Relaxed structures: Fm-3m CaO(100) on R-3m B(11-20)

6 cells of CaO(100) on 2 of B(11-20), with [011] along [2-201]; the film is strained by +4.4% and −1.7% in the plane and −0.4% along its normal. The learned potential PET-MAD placed the film on the substrate, for up to three pairs of terminations. DFT then relaxed up to 6 Å on each side of the interface, with the rest of the substrate held and the rest of the film rigid, and the same atoms of each slab alone.

The interface (168 B, 48 Ca and 48 O atoms), relaxed in r2SCAN+rVV10:
264
Lattice="0.2787 7.0191 0 -10.0747 0 0 0 0 50.4" pbc="T T F"
B -9.24 3.04 7.327
B -4.202 3.04 7.327
B -5.589 3.967 7.321
B -0.551 3.967 7.321
B -5.591 2.414 7.846
B -0.554 2.414 7.846
B -9.243 4.593 7.849
B -4.206 4.593 7.849
B -8.22 3.441 8.642
B -3.183 3.441 8.642
B -6.607 3.571 8.64
B -1.57 3.571 8.64
B -9.158 1.841 8.677
B -4.12 1.841 8.677
B -5.671 5.17 8.673
B -0.634 5.17 8.673
B -8.306 0.564 9.519
B -3.269 0.564 9.519
B -5.717 2.305 9.52
B -0.68 2.305 9.52
B -9.111 4.705 9.524
B -4.074 4.705 9.524
B -6.525 6.45 9.521
B -1.488 6.45 9.521
B -6.717 1.127 10.136
B -1.68 1.127 10.136
B -9.2 2.989 10.071
B -4.162 2.989 10.071
B -5.628 4.022 10.065
B -0.591 4.022 10.065
B -8.111 5.889 10.134
B -3.073 5.889 10.134
B -9.234 0.085 11.022
B -4.197 0.085 11.022
B -8.213 1.534 11.022
B -3.176 1.534 11.022
B -6.617 5.478 11.024
B -1.58 5.478 11.024
B -5.596 6.931 11.025
B -0.558 6.931 11.025
B -6.703 1.17 11.894
B -1.665 1.17 11.894
B -8.13 5.848 11.89
B -3.092 5.848 11.89
B -9.216 2.991 12.019
B -4.178 2.991 12.019
B -5.617 4.028 12.019
B -0.58 4.028 12.019
B -8.275 0.519 12.457
B -3.238 0.519 12.457
B -6.558 6.5 12.457
B -1.52 6.5 12.457
B -5.74 2.331 12.591
B -0.703 2.331 12.591
B -9.093 4.688 12.591
B -4.056 4.688 12.591
B -9.252 1.96 13.462
B -4.215 1.96 13.462
B -8.246 3.439 13.462
B -3.209 3.439 13.462
B -6.587 3.58 13.462
B -1.55 3.58 13.462
B -5.581 5.06 13.462
B -0.544 5.06 13.462
B -5.74 2.331 14.333
B -0.703 2.331 14.333
B -9.093 4.688 14.333
B -4.056 4.688 14.333
B -8.275 0.519 14.467
B -3.238 0.519 14.467
B -6.558 6.5 14.467
B -1.52 6.5 14.467
B -9.216 2.991 14.905
B -4.178 2.991 14.905
B -5.617 4.028 14.905
B -0.58 4.028 14.905
B -6.713 1.179 15.039
B -1.676 1.179 15.039
B -8.12 5.84 15.039
B -3.082 5.84 15.039
B -9.245 0.07 15.91
B -4.208 0.07 15.91
B -8.239 1.55 15.91
B -3.202 1.55 15.91
B -6.594 5.469 15.91
B -1.557 5.469 15.91
B -5.588 6.949 15.91
B -0.551 6.949 15.91
B -6.713 1.179 16.781
B -1.676 1.179 16.781
B -8.12 5.84 16.781
B -3.082 5.84 16.781
B -9.216 2.991 16.915
B -4.178 2.991 16.915
B -5.617 4.028 16.915
B -0.58 4.028 16.915
B -8.275 0.519 17.353
B -3.238 0.519 17.353
B -6.558 6.5 17.353
B -1.52 6.5 17.353
B -5.74 2.331 17.487
B -0.703 2.331 17.487
B -9.093 4.688 17.487
B -4.056 4.688 17.487
B -9.252 1.96 18.358
B -4.215 1.96 18.358
B -8.246 3.439 18.358
B -3.209 3.439 18.358
B -6.587 3.58 18.358
B -1.55 3.58 18.358
B -5.581 5.06 18.358
B -0.544 5.06 18.358
B -5.74 2.331 19.229
B -0.703 2.331 19.229
B -9.093 4.688 19.229
B -4.056 4.688 19.229
B -8.275 0.519 19.363
B -3.238 0.519 19.363
B -6.558 6.5 19.363
B -1.52 6.5 19.363
B -9.209 2.996 19.806
B -4.183 2.999 19.794
B -5.628 4.033 19.781
B -0.582 4.026 19.807
B -6.711 1.177 19.936
B -1.663 1.174 19.948
B -3.086 5.832 19.945
B -8.135 5.845 19.952
B -9.242 0.08 20.82
B -4.2 0.061 20.797
B -8.222 1.537 20.804
B -3.169 1.514 20.799
B -6.619 5.487 20.799
B -1.568 5.48 20.81
B -0.552 6.943 20.819
B -5.59 6.955 20.797
B -1.667 1.142 21.723
B -6.716 1.163 21.699
B -4.169 2.971 21.701
B -5.618 4.002 21.683
B -8.132 5.882 21.726
B -3.082 5.862 21.718
B -9.177 2.994 21.815
B -0.562 4.044 21.805
B -3.259 0.53 22.268
B -8.283 0.575 22.312
B -1.508 6.448 22.316
B -6.543 6.49 22.288
B -5.731 2.331 22.352
B -0.636 2.325 22.408
B -9.126 4.711 22.439
B -4.108 4.696 22.378
B -5.658 5.205 23.032
B -4.148 1.796 23.051
B -3.223 3.419 23.08
B -9.104 1.862 23.208
B -6.471 3.63 23.233
B -0.654 5.188 23.205
B -8.226 3.525 23.333
B -1.512 3.559 23.277
B -5.449 2.499 24.038
B -0.447 2.368 24.066
B -4.643 4.292 24.071
B -9.353 4.646 24.121
B -3.79 2.727 24.481
B -9.053 3.166 24.86
B -0.785 3.773 24.869
B -4.831 3.352 25.49
Ca -6.579 5.419 25.683
O -8.542 3.037 26.204
O -1.332 3.839 26.2
Ca -3.166 5.258 26.318
Ca -6.8 1.526 26.415
Ca -0.091 1.427 26.496
Ca -3.47 1.323 26.56
Ca -9.826 5.383 26.589
O -8.139 6.906 26.614
O -4.887 6.861 26.574
O -5.345 3.484 26.747
O -1.506 6.894 26.686
O -3.361 1.676 28.846
O -3.235 5.102 28.835
O -6.766 1.62 28.871
O -0.05 1.65 28.861
Ca -8.32 3.383 28.864
Ca -5.034 3.393 28.942
Ca -1.619 3.41 28.871
O 0.131 5.113 28.901
Ca -4.952 6.773 28.855
Ca -8.158 6.876 28.911
Ca -1.52 6.88 28.946
O -6.65 5.103 29.017
Ca -6.75 1.617 31.266
Ca -3.392 1.617 31.266
Ca -0.034 1.617 31.266
O -8.36 3.372 31.266
O -5.002 3.372 31.266
O -1.643 3.372 31.266
Ca -6.611 5.127 31.266
Ca -3.253 5.127 31.266
Ca 0.105 5.127 31.266
O -8.22 6.881 31.266
O -4.862 6.881 31.266
O -1.504 6.881 31.266
O -6.75 1.617 33.653
O -3.392 1.617 33.653
O -0.034 1.617 33.653
Ca -8.36 3.372 33.653
Ca -5.002 3.372 33.653
Ca -1.643 3.372 33.653
O -6.611 5.127 33.653
O -3.253 5.127 33.653
O 0.105 5.127 33.653
Ca -8.22 6.881 33.653
Ca -4.862 6.881 33.653
Ca -1.504 6.881 33.653
Ca -6.75 1.617 36.04
Ca -3.392 1.617 36.04
Ca -0.034 1.617 36.04
O -8.36 3.372 36.04
O -5.002 3.372 36.04
O -1.643 3.372 36.04
Ca -6.611 5.127 36.04
Ca -3.253 5.127 36.04
Ca 0.105 5.127 36.04
O -8.22 6.881 36.04
O -4.862 6.881 36.04
O -1.504 6.881 36.04
O -6.75 1.617 38.426
O -3.392 1.617 38.426
O -0.034 1.617 38.426
Ca -8.36 3.372 38.426
Ca -5.002 3.372 38.426
Ca -1.643 3.372 38.426
O -6.611 5.127 38.426
O -3.253 5.127 38.426
O 0.105 5.127 38.426
Ca -8.22 6.881 38.426
Ca -4.862 6.881 38.426
Ca -1.504 6.881 38.426
Ca -6.747 1.618 40.804
Ca -3.389 1.618 40.804
Ca -0.031 1.618 40.804
O -8.362 3.37 40.795
O -5.004 3.37 40.795
O -1.646 3.37 40.795
Ca -6.608 5.128 40.804
Ca -3.25 5.128 40.804
Ca 0.108 5.128 40.804
O -8.223 6.879 40.795
O -4.865 6.879 40.795
O -1.507 6.879 40.795
O -6.752 1.613 43.121
O -3.394 1.613 43.121
O -0.036 1.613 43.121
Ca -8.359 3.369 43.149
Ca -5 3.369 43.149
Ca -1.642 3.369 43.149
O -6.613 5.122 43.121
O -3.255 5.122 43.121
O 0.104 5.122 43.121
Ca -8.219 6.879 43.149
Ca -4.861 6.879 43.149
Ca -1.503 6.879 43.149

The strained slab of Fm-3m CaO(100) alone (48 Ca and 48 O atoms), relaxed in r2SCAN+rVV10:
96
Lattice="0.2787 7.0191 0 -10.0747 0 0 0 0 30.24" pbc="T T F"
Ca -6.824 1.564 6.827
Ca -3.465 1.564 6.827
Ca -0.107 1.564 6.827
O -8.434 3.318 6.846
O -5.076 3.318 6.846
O -1.717 3.318 6.846
Ca -6.684 5.074 6.827
Ca -3.326 5.074 6.827
Ca 0.032 5.074 6.827
O -8.294 6.828 6.846
O -4.936 6.828 6.846
O -1.578 6.828 6.846
O -6.824 1.565 9.158
O -3.466 1.565 9.158
O -0.107 1.565 9.158
Ca -8.433 3.319 9.168
Ca -5.075 3.319 9.168
Ca -1.717 3.319 9.168
O -6.684 5.074 9.158
O -3.326 5.074 9.158
O 0.032 5.074 9.158
Ca -8.294 6.829 9.168
Ca -4.936 6.829 9.168
Ca -1.577 6.829 9.168
Ca -6.824 1.565 11.541
Ca -3.465 1.565 11.541
Ca -0.107 1.565 11.541
O -8.433 3.32 11.541
O -5.075 3.32 11.541
O -1.717 3.32 11.541
Ca -6.684 5.075 11.541
Ca -3.326 5.075 11.541
Ca 0.032 5.075 11.541
O -8.294 6.83 11.541
O -4.935 6.83 11.541
O -1.577 6.83 11.541
O -6.824 1.565 13.927
O -3.465 1.565 13.927
O -0.107 1.565 13.927
Ca -8.433 3.32 13.927
Ca -5.075 3.32 13.927
Ca -1.717 3.32 13.927
O -6.684 5.075 13.927
O -3.326 5.075 13.927
O 0.032 5.075 13.927
Ca -8.294 6.83 13.927
Ca -4.935 6.83 13.927
Ca -1.577 6.83 13.927
Ca -6.824 1.565 16.314
Ca -3.465 1.565 16.314
Ca -0.107 1.565 16.314
O -8.433 3.32 16.314
O -5.075 3.32 16.314
O -1.717 3.32 16.314
Ca -6.684 5.075 16.314
Ca -3.326 5.075 16.314
Ca 0.032 5.075 16.314
O -8.294 6.83 16.314
O -4.935 6.83 16.314
O -1.577 6.83 16.314
O -6.824 1.565 18.701
O -3.465 1.565 18.701
O -0.107 1.565 18.701
Ca -8.433 3.32 18.701
Ca -5.075 3.32 18.701
Ca -1.717 3.32 18.701
O -6.684 5.075 18.701
O -3.326 5.075 18.701
O 0.032 5.075 18.701
Ca -8.294 6.83 18.701
Ca -4.935 6.83 18.701
Ca -1.577 6.83 18.701
Ca -6.821 1.566 21.078
Ca -3.462 1.566 21.078
Ca -0.104 1.566 21.078
O -8.436 3.318 21.07
O -5.077 3.318 21.07
O -1.719 3.318 21.07
Ca -6.681 5.076 21.078
Ca -3.323 5.076 21.078
Ca 0.035 5.076 21.078
O -8.296 6.827 21.07
O -4.938 6.827 21.07
O -1.58 6.827 21.07
O -6.825 1.561 23.396
O -3.467 1.561 23.396
O -0.109 1.561 23.396
Ca -8.432 3.317 23.424
Ca -5.074 3.317 23.424
Ca -1.716 3.317 23.424
O -6.686 5.071 23.396
O -3.328 5.071 23.396
O 0.031 5.071 23.396
Ca -8.293 6.827 23.424
Ca -4.934 6.827 23.424
Ca -1.576 6.827 23.424
